Relaxed crystal structures

Ta2Ir3B5 (Cmcm), relaxed in r2SCAN:
{"group": "Cmcm", "cell": {"a": 14.66, "b": 9.691, "c": 3.039}, "sites": [["Ir", "4c", 0, 0.1443, 0.25], ["Ir", "8g", 0.1873, 0.1436, 0.25], ["Ta", "8g", 0.3933, 0.1406, 0.25], ["B", "4c", 0, 0.4589, 0.25], ["B", "8g", 0.2098, 0.4561, 0.25], ["B", "8g", 0.3992, 0.4397, 0.25]]}

DyIr6B4 (Pmmm), relaxed in r2SCAN:
{"group": "Pmmm", "cell": {"a": 5.615, "b": 9.613, "c": 2.893}, "sites": [["Dy", "1a", 0, 0, 0], ["Ir", "1d", 0.5, 0, 0.5], ["Ir", "1g", 0, 0.5, 0.5], ["Ir", "4z", 0.2438, 0.2427, 0.5], ["B", "2m", 0, 0.3384, 0], ["B", "2o", 0.5, 0.173, 0]]}

DyIr3B2 (P6/mmm), relaxed in r2SCAN:
{"group": "P6/mmm", "cell": {"a": 5.44, "c": 3.119}, "sites": [["Dy", "1a", 0, 0, 0], ["Ir", "3g", 0.5, 0, 0.5], ["B", "2c", "1/3", "2/3", 0]]}

CaIrB (Pnma), relaxed in r2SCAN:
{"group": "Pnma", "cell": {"a": 6.709, "b": 3.958, "c": 8.462}, "sites": [["Ca", "4c", -0.0072, 0.25, 0.6869], ["Ir", "4c", 0.1349, 0.25, 0.0236], ["B", "4c", 0.8158, 0.25, 0.0066]]}
